Relaxed structures from a DFT study of CHCHCHCHCH adsorbed on Cu(111)

They can include metastable forms and reference structures, such as a clean host or a free molecule. Learned potentials proposed many of the starting structures, and made any amorphous part.

A slab (C5Cu64H5), relaxed in rev-vdW-DF2 with the first 32 atoms held:
74
Lattice="10.2041 0 0 -5.102 8.837 0 0 0 22.5" pbc="T T F"
Cu 1.276 0.736 6
Cu 3.826 0.736 6
Cu 6.378 0.736 6
Cu 8.929 0.736 6
Cu 0 2.946 6
Cu 2.551 2.946 6
Cu 5.102 2.946 6
Cu 7.653 2.946 6
Cu -1.276 5.155 6
Cu 1.275 5.155 6
Cu 3.826 5.155 6
Cu 6.378 5.155 6
Cu -2.551 7.364 6
Cu 0 7.364 6
Cu 2.551 7.364 6
Cu 5.102 7.364 6
Cu 0 0 8.083
Cu 2.551 0 8.083
Cu 5.102 0 8.083
Cu 7.653 0 8.083
Cu -1.276 2.209 8.083
Cu 1.275 2.209 8.083
Cu 3.826 2.209 8.083
Cu 6.378 2.209 8.083
Cu -2.551 4.418 8.083
Cu 0 4.418 8.083
Cu 2.551 4.418 8.083
Cu 5.102 4.418 8.083
Cu -3.827 6.628 8.083
Cu -1.276 6.628 8.083
Cu 1.276 6.628 8.083
Cu 3.826 6.628 8.083
Cu -1.299 3.698 10.13
Cu 1.252 3.695 10.124
Cu 3.799 3.698 10.135
Cu 6.358 3.695 10.131
Cu -0.026 5.91 10.134
Cu 5.079 5.901 10.146
Cu 3.801 8.113 10.148
Cu -0.025 1.472 10.175
Cu 2.541 1.485 10.154
Cu 5.078 1.465 10.213
Cu 7.614 1.483 10.152
Cu -2.581 5.935 10.187
Cu 2.524 5.935 10.185
Cu -3.84 8.117 10.155
Cu -1.312 8.124 10.156
Cu 1.271 8.123 10.159
Cu -0.031 7.347 12.112
Cu 1.237 0.764 12.23
Cu 8.889 0.764 12.228
Cu -0.04 2.971 12.197
Cu 2.509 3.002 12.184
Cu 5.066 3.015 12.186
Cu 7.624 2.999 12.182
Cu -1.309 5.155 12.198
Cu 1.239 5.153 12.194
Cu 3.794 5.161 12.218
Cu 6.338 5.157 12.213
Cu 5.073 7.338 12.16
Cu 3.769 0.815 12.285
Cu 6.359 0.813 12.293
Cu -2.626 7.337 12.348
Cu 2.563 7.336 12.345
C -2.501 8.645 13.826
C 2.478 8.647 13.823
H -0.012 7.367 13.948
C -0.009 8.484 14.06
H 1.725 0.214 14.365
C 3.815 0.221 14.399
C 6.368 0.218 14.406
H 8.46 0.208 14.364
H 3.822 1.022 15.154
H 6.363 1.014 15.164

A slab (C5Cu64H5), relaxed in rev-vdW-DF2 with the first 32 atoms held:
74
Lattice="10.2041 0 0 -5.102 8.837 0 0 0 22.5" pbc="T T F"
Cu 1.276 0.736 6
Cu 3.826 0.736 6
Cu 6.378 0.736 6
Cu 8.929 0.736 6
Cu 0 2.946 6
Cu 2.551 2.946 6
Cu 5.102 2.946 6
Cu 7.653 2.946 6
Cu -1.276 5.155 6
Cu 1.275 5.155 6
Cu 3.826 5.155 6
Cu 6.378 5.155 6
Cu -2.551 7.364 6
Cu 0 7.364 6
Cu 2.551 7.364 6
Cu 5.102 7.364 6
Cu 0 0 8.083
Cu 2.551 0 8.083
Cu 5.102 0 8.083
Cu 7.653 0 8.083
Cu -1.276 2.209 8.083
Cu 1.275 2.209 8.083
Cu 3.826 2.209 8.083
Cu 6.378 2.209 8.083
Cu -2.551 4.418 8.083
Cu 0 4.418 8.083
Cu 2.551 4.418 8.083
Cu 5.102 4.418 8.083
Cu -3.827 6.628 8.083
Cu -1.276 6.628 8.083
Cu 1.276 6.628 8.083
Cu 3.826 6.628 8.083
Cu -0.019 1.488 10.139
Cu 2.533 1.484 10.13
Cu 5.068 1.51 10.144
Cu 7.621 1.477 10.122
Cu -1.296 3.699 10.137
Cu 1.259 3.701 10.143
Cu 6.349 3.711 10.141
Cu -0.018 5.911 10.128
Cu -1.312 8.109 10.132
Cu 1.265 8.098 10.141
Cu 3.817 8.103 10.142
Cu 3.797 3.727 10.184
Cu -2.6 5.893 10.175
Cu 2.558 5.888 10.189
Cu 5.073 5.899 10.239
Cu -3.872 8.101 10.174
Cu 3.787 0.747 12.18
Cu 1.257 0.794 12.186
Cu 6.33 0.753 12.169
Cu 8.887 0.798 12.164
Cu 7.652 2.936 12.162
Cu -0.033 2.964 12.218
Cu 2.488 2.955 12.182
Cu 5.05 2.973 12.203
Cu -1.266 5.167 12.183
Cu 1.215 5.152 12.189
Cu -2.576 7.391 12.214
Cu -0.048 7.387 12.185
Cu 2.506 7.367 12.208
Cu 6.43 5.132 12.286
Cu 5.068 7.472 12.263
Cu 3.687 5.119 12.784
C 5.133 4.249 13.836
C 3.696 6.809 13.823
H 5.134 3.227 14.277
H 2.821 7.334 14.27
C 6.131 5.062 14.417
C 4.911 7.251 14.395
C 6.117 6.488 14.474
H -3.225 6.973 14.939
H 6.939 4.582 14.986
H 4.92 8.193 14.959

A slab (C5Cu64H5), relaxed in rev-vdW-DF2 with the first 32 atoms held:
74
Lattice="10.2041 0 0 -5.102 8.837 0 0 0 22.5" pbc="T T F"
Cu 1.276 0.736 6
Cu 3.826 0.736 6
Cu 6.378 0.736 6
Cu 8.929 0.736 6
Cu 0 2.946 6
Cu 2.551 2.946 6
Cu 5.102 2.946 6
Cu 7.653 2.946 6
Cu -1.276 5.155 6
Cu 1.275 5.155 6
Cu 3.826 5.155 6
Cu 6.378 5.155 6
Cu -2.551 7.364 6
Cu 0 7.364 6
Cu 2.551 7.364 6
Cu 5.102 7.364 6
Cu 0 0 8.083
Cu 2.551 0 8.083
Cu 5.102 0 8.083
Cu 7.653 0 8.083
Cu -1.276 2.209 8.083
Cu 1.275 2.209 8.083
Cu 3.826 2.209 8.083
Cu 6.378 2.209 8.083
Cu -2.551 4.418 8.083
Cu 0 4.418 8.083
Cu 2.551 4.418 8.083
Cu 5.102 4.418 8.083
Cu -3.827 6.628 8.083
Cu -1.276 6.628 8.083
Cu 1.276 6.628 8.083
Cu 3.826 6.628 8.083
Cu -0.014 1.497 10.126
Cu 2.531 1.484 10.118
Cu 5.08 1.471 10.138
Cu -1.301 3.693 10.136
Cu 6.347 3.691 10.134
Cu -2.581 5.906 10.133
Cu 5.059 5.902 10.148
Cu -3.872 8.111 10.149
Cu 7.616 1.474 10.152
Cu 1.256 3.723 10.151
Cu 3.791 3.727 10.162
Cu -0.015 5.908 10.172
Cu 2.517 5.936 10.218
Cu -1.279 8.097 10.15
Cu 1.272 8.093 10.2
Cu 3.791 8.119 10.172
Cu 1.243 0.754 12.191
Cu 3.751 0.758 12.177
Cu 6.319 0.775 12.235
Cu 8.957 0.885 12.176
Cu 2.511 2.923 12.175
Cu 5.067 2.941 12.177
Cu -0.038 2.978 12.189
Cu 7.601 2.973 12.204
Cu 6.353 5.149 12.174
Cu -1.353 5.155 12.18
Cu -2.613 7.373 12.176
Cu 5.075 7.384 12.226
Cu 1.204 5.108 12.267
Cu 3.797 5.119 12.272
Cu -0.083 7.367 12.266
Cu 2.648 7.66 12.485
C 3.773 6.575 13.747
C 1.157 8.046 13.77
H 5.901 0.094 14.329
C 1.49 5.575 14.291
C 2.944 5.587 14.317
H 4.712 6.728 14.311
C 0.746 6.825 14.334
H 1.036 4.761 14.865
H 3.383 4.862 15.019
H -0.1 6.816 15.036

A slab (C5Cu64H5), relaxed in rev-vdW-DF2 with the first 32 atoms held:
74
Lattice="10.2041 0 0 -5.102 8.837 0 0 0 22.5" pbc="T T F"
Cu 1.276 0.736 6
Cu 3.826 0.736 6
Cu 6.378 0.736 6
Cu 8.929 0.736 6
Cu 0 2.946 6
Cu 2.551 2.946 6
Cu 5.102 2.946 6
Cu 7.653 2.946 6
Cu -1.276 5.155 6
Cu 1.275 5.155 6
Cu 3.826 5.155 6
Cu 6.378 5.155 6
Cu -2.551 7.364 6
Cu 0 7.364 6
Cu 2.551 7.364 6
Cu 5.102 7.364 6
Cu 0 0 8.083
Cu 2.551 0 8.083
Cu 5.102 0 8.083
Cu 7.653 0 8.083
Cu -1.276 2.209 8.083
Cu 1.275 2.209 8.083
Cu 3.826 2.209 8.083
Cu 6.378 2.209 8.083
Cu -2.551 4.418 8.083
Cu 0 4.418 8.083
Cu 2.551 4.418 8.083
Cu 5.102 4.418 8.083
Cu -3.827 6.628 8.083
Cu -1.276 6.628 8.083
Cu 1.276 6.628 8.083
Cu 3.826 6.628 8.083
Cu -0.008 1.473 10.143
Cu 2.519 1.473 10.149
Cu 5.073 1.485 10.124
Cu 7.627 1.486 10.12
Cu -1.303 3.711 10.14
Cu 1.258 3.696 10.138
Cu 3.805 3.701 10.141
Cu 6.351 3.714 10.143
Cu 2.535 5.904 10.141
Cu 1.245 8.117 10.123
Cu -2.596 5.928 10.187
Cu -0.033 5.907 10.151
Cu 5.094 5.914 10.199
Cu -3.843 8.082 10.201
Cu -1.331 8.098 10.195
Cu 3.821 8.101 10.154
Cu 1.266 0.75 12.214
Cu 3.823 0.774 12.19
Cu 6.342 0.76 12.2
Cu 8.862 0.787 12.171
Cu 5.053 2.938 12.173
Cu 7.627 2.926 12.168
Cu -0.023 2.972 12.172
Cu 2.521 2.977 12.185
Cu -1.31 5.207 12.206
Cu 1.252 5.172 12.193
Cu 3.785 5.169 12.216
Cu -0.004 7.406 12.196
Cu 2.479 7.389 12.176
Cu 6.35 5.1 12.262
Cu 4.998 7.425 12.29
Cu -2.477 7.45 12.802
C -2.494 5.753 13.835
C -3.914 8.326 13.858
H 1.193 0.507 14.307
H -1.625 5.226 14.289
C 6.487 5.316 14.392
C 5.28 7.516 14.42
C 5.281 6.088 14.453
H 4.412 5.605 14.907
H 6.465 4.378 14.962
H 4.471 7.993 14.99

A slab (C5Cu64H5), relaxed in rev-vdW-DF2 with the first 32 atoms held:
74
Lattice="10.2041 0 0 -5.102 8.837 0 0 0 22.5" pbc="T T F"
Cu 1.276 0.736 6
Cu 3.826 0.736 6
Cu 6.378 0.736 6
Cu 8.929 0.736 6
Cu 0 2.946 6
Cu 2.551 2.946 6
Cu 5.102 2.946 6
Cu 7.653 2.946 6
Cu -1.276 5.155 6
Cu 1.275 5.155 6
Cu 3.826 5.155 6
Cu 6.378 5.155 6
Cu -2.551 7.364 6
Cu 0 7.364 6
Cu 2.551 7.364 6
Cu 5.102 7.364 6
Cu 0 0 8.083
Cu 2.551 0 8.083
Cu 5.102 0 8.083
Cu 7.653 0 8.083
Cu -1.276 2.209 8.083
Cu 1.275 2.209 8.083
Cu 3.826 2.209 8.083
Cu 6.378 2.209 8.083
Cu -2.551 4.418 8.083
Cu 0 4.418 8.083
Cu 2.551 4.418 8.083
Cu 5.102 4.418 8.083
Cu -3.827 6.628 8.083
Cu -1.276 6.628 8.083
Cu 1.276 6.628 8.083
Cu 3.826 6.628 8.083
Cu 7.633 1.482 10.138
Cu -1.279 3.69 10.143
Cu 6.34 3.692 10.14
Cu -2.575 5.907 10.12
Cu 5.063 5.898 10.144
Cu -3.851 8.12 10.124
Cu -1.304 8.118 10.123
Cu 1.258 8.108 10.141
Cu 3.801 8.111 10.141
Cu -0.015 1.502 10.15
Cu 2.526 1.522 10.195
Cu 5.073 1.493 10.15
Cu 1.285 3.706 10.201
Cu 3.773 3.704 10.187
Cu -0.002 5.896 10.154
Cu 2.53 5.887 10.2
Cu 1.242 0.722 12.19
Cu 3.789 0.719 12.195
Cu 6.354 0.748 12.192
Cu 8.889 0.749 12.185
Cu 5.042 2.948 12.204
Cu -0.013 2.951 12.215
Cu 7.621 2.953 12.172
Cu -1.351 5.188 12.171
Cu 6.384 5.187 12.168
Cu -2.588 7.384 12.199
Cu -0.055 7.414 12.176
Cu 2.521 7.395 12.215
Cu 5.087 7.411 12.173
Cu 1.175 5.216 12.289
Cu 3.865 5.206 12.265
Cu 2.517 2.838 12.802
C 3.984 3.686 13.838
C 1.049 3.659 13.857
H 0.167 3.152 14.306
H 4.869 3.187 14.291
C 1.256 4.938 14.419
C 3.764 4.966 14.394
C 2.501 5.638 14.454
H 2.496 6.633 14.907
H 0.443 5.406 14.991
H 4.572 5.446 14.963
